Relaxed surfaces of Gd2Ru2O7 (Fd-3m)

Miller indices refer to the conventional cell with roughly a = 10.2 Å. A slab's termination, or an adsorbate's site, needn't be the most stable one. Unless it was free, the lattice is the bulk crystal's, which may come from another functional.

A (110) slab with N added as an adsorbate (8 Gd, 1 N, 28 O and 8 Ru atoms, net moment 2.1 μB), relaxed in RPBE with the first 28 atoms held:
45
Lattice="7.3404 0 0 0 10.3734 0 0 0 23.3461" pbc="T T F"
O 5.187 9.113 6.502
O 2.004 9.102 6.568
Gd 0.133 0.119 6.864
Ru 3.685 10.231 6.913
O 2.244 1.272 7.149
O 5.157 1.241 7.195
O 0.022 1.745 8.525
Gd 1.812 7.715 8.518
O 7.314 9.167 8.535
Ru 5.428 2.5 8.635
O 7.323 6.205 8.601
O 3.67 6.526 8.632
Gd 5.517 7.707 8.582
Ru 1.928 2.515 8.653
O 3.677 3.275 8.655
O 3.637 9.504 8.672
O 2.127 1.297 10.131
O 5.192 1.297 10.11
O 1.543 3.89 10.131
O 5.818 3.89 10.11
Gd 0.034 0 10.423
Ru 3.688 0 10.423
Gd 3.636 5.187 10.423
Ru 7.323 5.187 10.423
O 1.543 6.483 10.715
O 5.818 6.483 10.736
O 2.127 9.077 10.715
O 5.192 9.077 10.736
O 3.649 0.866 12.136
O 7.334 1.377 12.193
O 0.006 4.427 12.171
Ru 1.753 7.674 12.191
Ru 5.589 7.677 12.202
O 0.004 8.451 12.16
Gd 1.75 2.692 12.335
Gd 5.605 2.723 12.313
O 3.669 3.951 12.276
O 3.67 6.882 12.275
O 1.504 6.598 13.762
O 5.843 6.619 13.773
Gd 3.654 5.262 14.004
O 1.656 3.996 14.235
O 5.687 4.013 14.222
Ru 7.339 5.307 14.367
N 0.006 5.582 15.956

A (110) slab (8 Gd, 28 O and 8 Ru atoms, net moment 0.7 μB), relaxed in RPBE with the first 28 atoms held:
44
Lattice="7.3404 0 0 0 10.3734 0 0 0 23.3461" pbc="T T F"
O 5.187 9.113 6.502
O 2.004 9.102 6.568
Gd 0.133 0.119 6.864
Ru 3.685 10.231 6.913
O 2.244 1.272 7.149
O 5.157 1.241 7.195
O 0.022 1.745 8.525
Gd 1.812 7.715 8.518
O 7.314 9.167 8.535
Ru 5.428 2.5 8.635
O 7.323 6.205 8.601
O 3.67 6.526 8.632
Gd 5.517 7.707 8.582
Ru 1.928 2.515 8.653
O 3.677 3.275 8.655
O 3.637 9.504 8.672
O 2.127 1.297 10.131
O 5.192 1.297 10.11
O 1.543 3.89 10.131
O 5.818 3.89 10.11
Gd 0.034 0 10.423
Ru 3.688 0 10.423
Gd 3.636 5.187 10.423
Ru 7.323 5.187 10.423
O 1.543 6.483 10.715
O 5.818 6.483 10.736
O 2.127 9.077 10.715
O 5.192 9.077 10.736
O 3.686 1.019 12.243
O 7.339 1.339 12.214
O 0.035 4.317 12.174
Ru 1.743 7.702 12.193
Ru 5.583 7.685 12.212
O 7.334 8.46 12.186
Gd 1.854 2.533 12.328
Gd 5.491 2.518 12.261
O 3.693 3.982 12.311
O 3.648 6.933 12.326
O 5.855 6.431 13.653
O 1.423 6.457 13.693
Ru 7.323 5.045 13.934
Gd 3.538 5.306 13.985
O 1.663 3.915 14.28
O 5.815 3.931 14.342

A (110) slab (8 Gd, 28 O and 8 Ru atoms), relaxed in r2SCAN with the first 12 atoms held:
44
Lattice="7.2374 0 0 0 10.2284 0 0 0 23.2171" pbc="T T F"
O 2.097 1.279 11.321
O 5.128 1.279 11.309
O 1.522 3.836 11.321
O 5.728 3.836 11.309
Gd 0.016 0 11.609
Ru 3.628 0 11.609
Gd 3.603 5.114 11.609
Ru 7.228 5.114 11.609
O 1.522 6.393 11.896
O 5.728 6.393 11.908
O 2.097 8.95 11.896
O 5.128 8.95 11.908
O 1.99 8.996 7.809
O 5.173 9.031 7.772
Gd 0.066 0.116 8.091
Ru 3.628 10.094 8.115
O 2.191 1.278 8.352
O 5.107 1.289 8.368
O 7.218 9.02 9.746
O 0.017 1.669 9.779
Ru 5.356 2.462 9.838
O 3.621 6.428 9.825
Gd 1.813 7.643 9.766
Gd 5.415 7.639 9.817
Ru 1.897 2.465 9.851
O 3.616 3.265 9.868
O 7.233 6.069 9.881
O 3.592 9.35 9.855
O 3.623 0.955 13.336
O 0.003 8.379 13.349
O 7.235 1.314 13.392
Gd 5.441 2.525 13.4
O 0.027 4.236 13.363
O 3.602 6.784 13.439
Ru 1.722 7.58 13.366
Ru 5.5 7.576 13.379
Gd 1.805 2.529 13.451
O 3.638 3.905 13.471
O 5.749 6.403 14.85
O 1.428 6.393 14.865
Ru 7.228 4.98 15.102
Gd 3.553 5.23 15.127
O 1.629 3.882 15.408
O 5.683 3.917 15.445

A (110) slab with CO added as an adsorbate (1 C, 8 Gd, 29 O and 8 Ru atoms, net moment 2 μB), relaxed in r2SCAN with the first 28 atoms held:
46
Lattice="7.2374 0 0 0 10.2284 0 0 0 23.2171" pbc="T T F"
O 5.173 9.031 6.522
O 1.99 8.996 6.559
Gd 0.066 0.116 6.841
Ru 3.628 10.094 6.865
O 2.191 1.278 7.102
O 5.107 1.289 7.118
O 0.017 1.669 8.529
Gd 1.813 7.643 8.516
O 7.218 9.02 8.496
Ru 1.897 2.465 8.601
Ru 5.356 2.462 8.588
O 3.616 3.265 8.618
O 7.233 6.069 8.631
O 3.621 6.428 8.575
Gd 5.415 7.639 8.567
O 3.592 9.35 8.605
O 2.097 1.279 10.071
O 5.128 1.279 10.059
O 1.522 3.836 10.071
O 5.728 3.836 10.059
Gd 0.016 0 10.359
Ru 3.628 0 10.359
Gd 3.603 5.114 10.359
Ru 7.228 5.114 10.359
O 1.522 6.393 10.646
O 2.097 8.95 10.646
O 5.728 6.393 10.658
O 5.128 8.95 10.658
O 0.005 1.391 12.119
Ru 1.663 7.619 12.111
Ru 5.387 7.686 12.126
O 7.211 8.433 12.087
Gd 5.539 2.719 12.24
O 3.637 3.967 12.236
O 0.038 4.299 12.15
O 3.547 6.844 12.177
Gd 1.758 2.672 12.3
C 3.976 0.107 12.392
O 3.656 1.252 12.919
O 4.533 9.449 13.091
O 1.371 6.47 13.637
O 5.686 6.487 13.597
Ru 7.193 5.122 13.876
Gd 3.546 5.316 13.896
O 1.614 3.981 14.177
O 5.661 4.01 14.206

A (110) slab with CO added as an adsorbate (1 C, 8 Gd, 29 O and 8 Ru atoms, net moment 1.9 μB), relaxed in r2SCAN with the first 28 atoms held:
46
Lattice="7.2374 0 0 0 10.2284 0 0 0 23.2171" pbc="T T F"
O 5.173 9.031 6.522
O 1.99 8.996 6.559
Gd 0.066 0.116 6.841
Ru 3.628 10.094 6.865
O 2.191 1.278 7.102
O 5.107 1.289 7.118
O 0.017 1.669 8.529
Gd 1.813 7.643 8.516
O 7.218 9.02 8.496
Ru 1.897 2.465 8.601
Ru 5.356 2.462 8.588
O 3.616 3.265 8.618
O 7.233 6.069 8.631
O 3.621 6.428 8.575
Gd 5.415 7.639 8.567
O 3.592 9.35 8.605
O 2.097 1.279 10.071
O 5.128 1.279 10.059
O 1.522 3.836 10.071
O 5.728 3.836 10.059
Gd 0.016 0 10.359
Ru 3.628 0 10.359
Gd 3.603 5.114 10.359
Ru 7.228 5.114 10.359
O 1.522 6.393 10.646
O 2.097 8.95 10.646
O 5.728 6.393 10.658
O 5.128 8.95 10.658
O 3.608 0.908 12.053
O 7.234 1.324 12.13
O 7.231 4.32 12.108
Ru 1.758 7.585 12.097
Ru 5.513 7.575 12.131
O 0.021 8.358 12.07
Gd 1.756 2.604 12.209
Gd 5.48 2.602 12.189
O 3.624 3.9 12.191
O 3.619 6.787 12.168
O 1.423 6.491 13.565
O 5.734 6.495 13.642
Gd 3.629 5.178 13.901
Ru 0.008 5.08 14.045
O 1.66 3.917 14.129
O 5.594 3.932 14.133
C 0.023 5.5 15.829
O 0.042 5.742 16.955

A (110) slab with CO added as an adsorbate (1 C, 8 Gd, 29 O and 8 Ru atoms), relaxed in r2SCAN with the first 28 atoms held:
46
Lattice="7.2374 0 0 0 10.2284 0 0 0 23.2171" pbc="T T F"
O 5.173 9.031 6.522
O 1.99 8.996 6.559
Gd 0.066 0.116 6.841
Ru 3.628 10.094 6.865
O 2.191 1.278 7.102
O 5.107 1.289 7.118
O 0.017 1.669 8.529
Gd 1.813 7.643 8.516
O 7.218 9.02 8.496
Ru 1.897 2.465 8.601
Ru 5.356 2.462 8.588
O 3.616 3.265 8.618
O 7.233 6.069 8.631
O 3.621 6.428 8.575
Gd 5.415 7.639 8.567
O 3.592 9.35 8.605
O 2.097 1.279 10.071
O 5.128 1.279 10.059
O 1.522 3.836 10.071
O 5.728 3.836 10.059
Gd 0.016 0 10.359
Ru 3.628 0 10.359
Gd 3.603 5.114 10.359
Ru 7.228 5.114 10.359
O 1.522 6.393 10.646
O 2.097 8.95 10.646
O 5.728 6.393 10.658
O 5.128 8.95 10.658
Gd 5.433 2.453 11.97
O 3.625 0.98 12.071
O 0.041 1.339 12.131
Ru 5.526 7.582 12.112
Gd 1.844 2.567 12.223
O 7.183 4.184 12.214
O 3.593 6.825 12.169
Ru 1.779 7.777 12.22
O 7.184 8.462 12.165
O 3.814 3.955 12.324
O 5.778 6.366 13.537
C 2.205 9.017 13.523
Ru 0.149 5.104 13.849
O 1.439 6.476 13.833
Gd 3.522 5.406 13.892
O 1.783 3.949 14.06
O 2.429 9.712 14.413
O 6.371 4.508 15.093

A (110) slab with CO added as an adsorbate (1 C, 8 Gd, 29 O and 8 Ru atoms), relaxed in r2SCAN with the first 28 atoms held:
46
Lattice="7.2374 0 0 0 10.2284 0 0 0 23.2171" pbc="T T F"
O 5.173 9.031 6.522
O 1.99 8.996 6.559
Gd 0.066 0.116 6.841
Ru 3.628 10.094 6.865
O 2.191 1.278 7.102
O 5.107 1.289 7.118
O 0.017 1.669 8.529
Gd 1.813 7.643 8.516
O 7.218 9.02 8.496
Ru 1.897 2.465 8.601
Ru 5.356 2.462 8.588
O 3.616 3.265 8.618
O 7.233 6.069 8.631
O 3.621 6.428 8.575
Gd 5.415 7.639 8.567
O 3.592 9.35 8.605
O 2.097 1.279 10.071
O 5.128 1.279 10.059
O 1.522 3.836 10.071
O 5.728 3.836 10.059
Gd 0.016 0 10.359
Ru 3.628 0 10.359
Gd 3.603 5.114 10.359
Ru 7.228 5.114 10.359
O 1.522 6.393 10.646
O 2.097 8.95 10.646
O 5.728 6.393 10.658
O 5.128 8.95 10.658
O 3.602 0.989 12.115
O 0.012 1.325 12.137
Gd 5.396 2.446 12.061
O 7.191 4.211 12.147
Ru 5.514 7.59 12.114
Ru 1.78 7.679 12.09
O 0.003 8.397 12.117
Gd 1.81 2.561 12.169
O 3.596 6.837 12.231
O 3.708 3.934 12.258
O 5.745 6.334 13.551
Ru 7.07 4.845 13.934
Gd 3.651 5.261 13.926
O 1.642 4.04 14.054
O 1.731 6.88 14.173
O 5.596 3.96 14.508
C 0.797 6.331 14.879
O 0.433 6.496 16.013

A (110) slab with CO added as an adsorbate (1 C, 8 Gd, 29 O and 8 Ru atoms), relaxed in r2SCAN with the first 28 atoms held:
46
Lattice="7.2374 0 0 0 10.2284 0 0 0 23.2171" pbc="T T F"
O 5.173 9.031 6.522
O 1.99 8.996 6.559
Gd 0.066 0.116 6.841
Ru 3.628 10.094 6.865
O 2.191 1.278 7.102
O 5.107 1.289 7.118
O 0.017 1.669 8.529
Gd 1.813 7.643 8.516
O 7.218 9.02 8.496
Ru 1.897 2.465 8.601
Ru 5.356 2.462 8.588
O 3.616 3.265 8.618
O 7.233 6.069 8.631
O 3.621 6.428 8.575
Gd 5.415 7.639 8.567
O 3.592 9.35 8.605
O 2.097 1.279 10.071
O 5.128 1.279 10.059
O 1.522 3.836 10.071
O 5.728 3.836 10.059
Gd 0.016 0 10.359
Ru 3.628 0 10.359
Gd 3.603 5.114 10.359
Ru 7.228 5.114 10.359
O 1.522 6.393 10.646
O 2.097 8.95 10.646
O 5.728 6.393 10.658
O 5.128 8.95 10.658
O 3.647 0.95 12.064
O 7.178 1.353 12.065
Gd 1.822 2.455 12.095
O 3.614 6.842 12.107
Ru 1.727 7.611 12.089
Ru 5.496 7.641 12.119
O 0.032 8.428 12.076
Gd 5.449 2.619 12.186
O 0.121 4.249 12.165
O 3.523 3.977 12.332
O 1.409 6.422 13.574
Ru 7.153 5.215 13.847
O 5.635 6.855 13.813
Gd 3.746 5.482 13.927
O 5.601 4.151 14.114
O 1.263 2.758 14.384
C 1.304 3.971 14.683
O 2.185 4.53 15.397

A (221) slab (24 Gd, 84 O and 24 Ru atoms, net moment 2.8 μB), relaxed in r2SCAN with the first 58 atoms held:
132
Lattice="7.2374 0 0 0 21.6993 0 0 0 27.4601" pbc="T T F"
O 0 11.852 11.527
O 2.097 16.777 11.655
O 5.128 16.773 11.667
Ru 3.609 7.229 11.811
Gd 7.222 7.229 11.811
Gd 0.016 18.078 11.811
Ru 3.628 18.078 11.811
O 2.097 19.38 11.966
O 5.128 19.384 11.954
O 0 2.606 12.094
O 3.619 3.009 12.237
O 3.619 14.263 12.38
O 2.109 8.334 12.52
O 5.14 8.338 12.508
Gd 5.428 4.22 12.649
Gd 1.809 4.209 12.678
Ru 1.809 15.061 12.673
Ru 5.428 15.068 12.654
O 1.522 0.091 12.819
O 5.728 0.095 12.807
O 0 15.866 12.947
O 0 5.42 13.09
O 3.619 5.824 13.233
O 1.509 10.745 13.373
O 5.716 10.749 13.361
Gd 3.603 1.2 13.516
Ru 7.228 1.2 13.516
Ru 0.01 12.05 13.516
Gd 3.634 12.05 13.516
O 1.509 13.355 13.66
O 5.716 13.351 13.672
O 3.619 18.277 13.8
O 0 18.68 13.943
O 0 8.234 14.086
O 1.522 2.31 14.214
O 5.728 2.306 14.226
Ru 1.809 9.039 14.36
Ru 5.428 9.033 14.378
Gd 1.809 19.891 14.354
Gd 5.428 19.88 14.384
O 2.109 15.766 14.513
O 5.14 15.762 14.524
O 3.619 9.838 14.653
O 3.619 21.091 14.796
O 0 21.495 14.938
O 2.097 4.721 15.067
O 5.128 4.716 15.078
Gd 0.016 6.022 15.222
Ru 3.628 6.022 15.222
Ru 3.609 16.871 15.222
Gd 7.222 16.871 15.222
O 2.097 7.323 15.377
O 5.128 7.327 15.366
O 0 12.248 15.506
O 3.619 12.652 15.649
O 3.619 2.206 15.791
O 2.109 17.977 15.931
O 5.14 17.981 15.92
O 2.121 18.101 7.751
O 5.153 18.11 7.787
Ru 3.606 19.013 8.507
Gd 7.174 19.348 8.534
O 7.236 14.718 8.766
O 3.621 15.046 8.823
O 5.058 20.252 9.147
Gd 5.452 16.133 9.236
O 2.152 20.184 9.184
Gd 1.79 16.133 9.254
O 5.728 12.174 9.444
O 1.504 12.177 9.45
O 0 17.546 9.648
O 3.621 17.76 9.894
O 1.446 1.037 10.019
O 5.767 1.041 9.978
Ru 7.232 13.179 10.014
Gd 3.612 13.264 10.117
Gd 3.63 2.261 10.155
Ru 0.001 2.405 10.229
O 1.562 3.504 10.233
O 5.68 3.505 10.247
O 3.614 8.679 10.502
O 0.003 9.017 10.532
O 7.231 20.254 10.642
O 5.732 14.343 10.863
O 1.509 14.352 10.856
Ru 1.814 21.082 10.914
Ru 5.424 21.083 10.932
Gd 1.796 10.167 10.964
Gd 5.443 10.168 10.973
O 3.618 0.22 11.243
O 2.115 6.172 11.246
O 5.119 6.172 11.249
O 3.616 11.449 11.397
Gd 5.475 13.817 15.949
Ru 1.749 2.981 16.002
Ru 5.487 2.981 16.007
Gd 1.758 13.805 15.963
O 1.55 9.714 16.206
O 5.69 9.732 16.198
O 7.229 3.673 16.276
O 0.001 15.128 16.689
O 1.56 20.511 16.701
O 5.685 20.494 16.695
Ru 0.01 0.137 16.822
O 3.6 15.555 16.842
Gd 3.635 0.07 16.91
Ru 0.004 10.719 16.994
O 5.734 1.324 17.051
O 1.476 1.351 17.051
O 3.625 6.249 17.135
Gd 3.611 10.814 17.078
O 7.236 6.629 17.352
O 0.011 17.956 17.382
Gd 1.829 7.84 17.582
Gd 5.416 7.848 17.578
O 1.519 11.843 17.629
O 5.726 11.793 17.677
Ru 1.883 18.802 17.655
Ru 5.382 18.77 17.664
O 3.628 19.598 17.971
O 3.623 8.985 18.248
O 0.009 9.357 18.267
Gd 0.023 16.021 18.732
Ru 3.642 16.177 18.719
O 3.624 12.665 18.796
O 2.071 17.38 18.862
O 5.205 17.407 18.941
Ru 1.833 13.201 18.999
Ru 5.422 13.185 18.985
O 0.007 13.607 19.238
O 5.072 15.012 19.322
O 2.175 15.023 19.375

A (221) slab (24 Gd, 84 O and 24 Ru atoms, net moment 1.9 μB), relaxed in r2SCAN with the first 62 atoms held:
132
Lattice="7.2374 0 0 0 21.6993 0 0 0 28.1845" pbc="T T F"
Ru 3.609 7.229 11.811
Gd 7.222 7.229 11.811
Gd 0.016 18.078 11.811
Ru 3.628 18.078 11.811
O 2.097 19.38 11.966
O 5.128 19.384 11.954
O 0 2.606 12.094
O 3.619 3.009 12.237
O 3.619 14.263 12.38
O 2.109 8.334 12.52
O 5.14 8.338 12.508
Gd 5.428 4.22 12.649
Gd 1.809 4.209 12.678
Ru 1.809 15.061 12.673
Ru 5.428 15.068 12.654
O 1.522 0.091 12.819
O 5.728 0.095 12.807
O 0 15.866 12.947
O 0 5.42 13.09
O 3.619 5.824 13.233
O 1.509 10.745 13.373
O 5.716 10.749 13.361
Gd 3.603 1.2 13.516
Ru 7.228 1.2 13.516
Ru 0.01 12.05 13.516
Gd 3.634 12.05 13.516
O 1.509 13.355 13.66
O 5.716 13.351 13.672
O 3.619 18.277 13.8
O 0 18.68 13.943
O 0 8.234 14.086
O 1.522 2.31 14.214
O 5.728 2.306 14.226
Ru 1.809 9.039 14.36
Ru 5.428 9.033 14.378
Gd 1.809 19.891 14.354
Gd 5.428 19.88 14.384
O 2.109 15.766 14.513
O 5.14 15.762 14.524
O 3.619 9.838 14.653
O 3.619 21.091 14.796
O 0 21.495 14.938
O 2.097 4.721 15.067
O 5.128 4.716 15.078
Gd 0.016 6.022 15.222
Ru 3.628 6.022 15.222
Ru 3.609 16.871 15.222
Gd 7.222 16.871 15.222
O 2.097 7.323 15.377
O 5.128 7.327 15.366
O 0 12.248 15.506
O 3.619 12.652 15.649
O 3.619 2.206 15.791
O 2.109 17.977 15.931
O 5.14 17.981 15.92
Ru 1.809 3.004 16.084
Ru 5.428 3.011 16.066
Gd 1.809 13.852 16.09
Gd 5.428 13.863 16.06
O 1.522 9.734 16.23
O 5.728 9.738 16.219
O 0 3.809 16.359
O 2.118 18.183 7.782
O 5.186 18.207 7.837
Ru 3.602 19.094 8.516
Gd 7.191 19.366 8.55
O 0.002 14.724 8.779
O 3.631 15.066 8.839
O 2.182 20.308 9.198
O 5.076 20.394 9.171
Gd 1.799 16.137 9.29
Gd 5.455 16.156 9.272
O 1.502 12.169 9.47
O 5.734 12.165 9.465
O 0.019 17.557 9.65
O 3.635 17.794 9.916
Ru 7.235 13.186 10.024
Gd 3.622 13.269 10.124
O 3.614 8.675 10.507
O 0.003 9.029 10.539
O 7.232 20.259 10.651
O 5.732 14.344 10.86
O 1.513 14.354 10.851
Gd 1.795 10.177 10.967
Gd 5.445 10.177 10.975
Ru 1.892 21.005 10.98
Ru 5.346 21.005 10.986
O 2.104 6.153 11.224
O 5.132 6.15 11.228
O 3.613 0.044 11.261
O 3.618 11.45 11.399
O 0.001 11.881 11.571
O 2.089 16.766 11.669
O 5.179 16.778 11.675
O 0 15.1 16.614
O 3.608 15.45 16.599
O 1.554 20.436 16.739
Ru 0.007 0.098 16.837
O 5.681 20.442 16.759
Gd 3.614 10.785 16.857
Ru 7.234 10.857 16.92
Gd 3.629 21.683 16.927
O 1.465 1.325 17.074
O 5.72 1.311 17.06
O 3.626 6.302 17.184
O 7.236 6.664 17.365
O 0.008 17.862 17.506
O 1.516 11.978 17.58
O 5.708 11.951 17.579
Gd 1.812 7.77 17.736
Gd 5.428 7.767 17.721
Ru 5.379 18.648 17.717
Ru 1.877 18.657 17.716
O 3.615 19.449 18.018
O 3.633 9.076 18.248
O 0.004 9.452 18.26
O 2.073 14.413 18.505
O 5.155 14.41 18.493
Ru 3.628 15.758 18.521
Gd 0.014 15.693 18.675
O 2.13 16.988 18.713
O 5.074 17.02 18.732
O 3.607 11.814 19.106
Ru 1.73 12.609 19.385
Ru 5.501 12.609 19.379
O 7.234 13.436 19.689
O 1.61 8.472 20.102
O 5.669 8.489 20.145
Ru 0 9.577 20.155
Gd 3.581 9.822 20.231
O 1.438 11.032 20.408
O 5.748 11.039 20.392

A (110) slab (16 Gd, 56 O and 16 Ru atoms), relaxed in r2SCAN:
88
Lattice="7.2374 0 0 0 10.2284 0 0 0 29.8548" pbc="T T F"
O 5.361 1.963 7.689
O 5.463 9.478 7.668
Gd 0.083 0.633 7.875
O 2.316 1.203 8.056
O 1.001 3.48 8.108
Ru 4.11 0.491 8.159
Ru 1.781 2.691 9.42
O 3.698 6.609 9.425
O 0.244 9.21 9.356
Gd 5.477 7.868 9.501
O 3.534 9.447 9.524
Ru 5.287 2.488 9.565
O 3.536 3.333 9.589
O 0.004 6.318 9.566
O 7.198 1.721 9.724
Gd 1.839 7.697 9.788
O 5.746 4.006 10.695
O 1.496 3.997 10.923
O 2.12 1.365 11.068
O 5.101 1.386 11.131
Gd 3.684 5.164 11.079
Ru 7.22 5.265 11.193
Gd 0.081 0.057 11.358
Ru 3.611 0.095 11.386
O 5.672 6.473 11.637
O 5.155 9.056 11.578
O 1.547 6.454 11.692
O 2.109 9.03 11.69
Gd 1.77 2.737 12.997
O 3.645 3.954 13.014
O 7.178 4.346 13.03
O 0.014 1.368 13.15
Ru 5.43 7.759 13.104
O 0.006 8.575 13.148
O 3.64 0.909 13.172
Gd 5.421 2.637 13.227
O 3.619 6.96 13.174
Ru 1.813 7.746 13.211
O 5.716 6.491 14.629
O 5.164 9.058 14.65
O 1.491 6.476 14.663
O 2.106 9.031 14.714
Ru 0.004 5.189 14.883
Gd 3.604 5.234 14.852
Gd 0.014 0.12 15.003
Ru 3.614 0.074 14.971
O 1.513 3.917 15.141
O 2.127 1.362 15.192
O 5.14 1.377 15.226
O 5.692 3.944 15.205
Ru 1.806 2.632 16.644
Gd 5.435 7.751 16.628
O 0 1.846 16.681
O 3.613 3.461 16.707
O 7.216 6.023 16.683
O 3.605 6.482 16.705
Ru 5.426 2.645 16.751
O 7.211 9.068 16.841
O 3.678 9.46 16.824
Gd 1.849 7.851 16.858
O 2.071 1.34 18.163
O 5.184 1.359 18.218
O 1.51 3.916 18.165
O 5.701 3.942 18.277
Ru 0.007 5.209 18.468
Gd 3.538 5.172 18.497
Ru 3.636 0.151 18.662
O 5.755 6.5 18.724
Gd 7.172 0.05 18.776
O 1.499 6.479 18.787
O 2.123 9.111 18.932
O 5.11 9.12 19.159
Gd 1.779 2.583 20.067
O 3.658 6.835 20.13
O 3.615 1.204 20.289
O 0.084 4.333 20.331
Ru 5.569 7.602 20.29
O 0.082 8.447 20.265
O 7.158 1.495 20.43
Gd 5.379 2.754 20.353
Ru 1.838 7.805 20.435
O 3.374 4.096 20.498
Ru 6.746 5.605 21.696
O 2.618 8.594 21.747
O 1.303 6.317 21.799
Gd 3.535 5.747 21.98
O 5.393 4.364 22.186
O 5.495 7.077 22.166

A (210) slab (24 Gd, 84 O and 24 Ru atoms, net moment 0.9 μB), relaxed in r2SCAN with the first 50 atoms held:
132
Lattice="10.2352 0 0 5.1176 11.4372 0 0 0 28.9186" pbc="T T F"
O 8.956 4.179 11.903
O 11.515 3.614 12.075
O 5.973 9.715 12.267
O 8.956 9.715 12.267
O 11.939 9.715 12.267
O 6.397 4.379 12.458
O 3.838 3.815 12.631
Ru 2.552 2.278 12.845
Gd 7.688 2.286 12.829
Ru 5.125 8.002 12.833
Gd 10.224 7.994 12.849
O 1.279 0.755 13.032
O 8.956 0.182 13.219
O 4.245 6.283 13.411
O 8.549 6.283 13.411
O 11.515 6.283 13.411
O 3.838 0.948 13.602
O 6.397 0.375 13.79
Ru 5.125 4.564 13.989
Gd 10.224 4.572 13.973
Gd 7.688 10.281 13.993
Ru 12.787 10.289 13.977
O 14.073 8.752 14.191
O 6.397 8.187 14.364
O 1.703 2.852 14.555
O 5.973 2.852 14.555
O 8.956 2.852 14.555
O 11.515 8.953 14.747
O 8.956 8.388 14.919
Ru 5.125 1.139 15.121
Gd 10.224 1.131 15.137
Ru 7.669 6.851 15.133
Gd 12.805 6.859 15.117
O 6.397 5.328 15.32
O 3.838 4.756 15.508
O 6.397 10.857 15.699
O 9.363 10.857 15.699
O 13.667 10.857 15.699
O 8.956 5.521 15.891
O 11.515 4.949 16.079
Ru 2.552 3.426 16.265
Gd 7.688 3.418 16.281
Gd 5.107 9.146 16.261
Ru 10.242 9.138 16.278
O 3.838 1.889 16.48
O 6.397 1.324 16.652
O 3.838 7.425 16.843
O 6.821 7.425 16.843
O 11.091 7.425 16.843
O 1.279 2.09 17.035
O 10.7 10.711 6.863
O 8.83 0.336 7.711
O 1.95 0.35 7.794
O 11.532 6.422 7.989
O 8.896 5.887 8.222
Gd 2.154 4.312 8.4
Ru 10.25 10.18 8.366
Gd 5.188 10.491 8.377
O 3.65 2.526 8.61
O 6.518 3.04 8.582
Ru 7.757 4.528 8.615
O 9.56 8.534 8.825
O 6.331 8.556 8.841
O 13.666 8.629 8.912
O 9.068 3.28 9.075
Ru 2.552 1.119 9.325
Gd 7.829 1.246 9.258
O 1.218 2.514 9.348
Ru 10.316 6.746 9.303
Gd 4.996 7.078 9.592
O 9.057 11.066 9.632
O 3.69 5.156 9.73
O 11.55 10.532 9.732
O 6.668 5.271 9.967
O 11.084 5.063 10.089
O 6.452 11.24 10.243
Gd 5.043 3.329 10.3
Gd 7.744 9.059 10.4
O 14.116 10.667 10.435
Ru 12.798 9.142 10.481
Ru 10.212 3.358 10.624
O 11.524 7.602 10.695
O 8.935 6.978 10.896
O 3.412 1.708 11.132
O 6.393 1.727 11.107
O 9.353 1.693 11.165
O 3.779 7.79 11.377
O 6.37 7.261 11.512
Gd 5.13 0.037 11.726
Gd 2.571 5.672 11.68
Ru 7.634 5.728 11.705
Ru 5.129 11.406 11.728
O 8.922 1.549 17.216
Gd 5.117 5.67 17.277
Gd 2.59 0.043 17.374
Ru 10.257 5.752 17.381
Ru 12.776 11.406 17.396
O 11.544 9.849 17.578
O 8.918 9.366 17.705
O 3.488 4.011 17.948
O 9.355 4.028 17.962
O 6.432 4.026 18.063
O 14.073 10.101 18.248
O 6.437 9.637 18.347
Ru 10.229 2.345 18.511
Ru 7.567 8.039 18.561
O 8.883 6.448 18.682
Gd 5.103 2.307 18.788
Gd 13.051 8.005 18.86
O 0.842 0.652 19.024
O 11.571 5.894 19.092
O 6.682 0.423 19.156
O 3.729 0.532 19.342
O 4.24 6.104 19.408
Gd 10.194 10.108 19.41
Ru 2.652 4.497 19.611
Gd 7.809 4.29 19.72
O 11.456 3.23 19.819
Ru 5.234 10.357 19.775
O 9.12 2.437 20.135
Ru 5.846 6.974 20.238
O 4.66 8.486 20.232
O 8.574 8.629 20.16
O 11.359 8.46 20.291
Ru 7.814 1.105 20.522
O 6.552 2.646 20.489
O 3.68 3.151 20.46
Gd 9.866 6.959 20.543
Gd 2.161 1.306 20.668
O 14.056 11.191 20.929
O 7.348 6.092 20.974
O 6.465 10.715 21.116
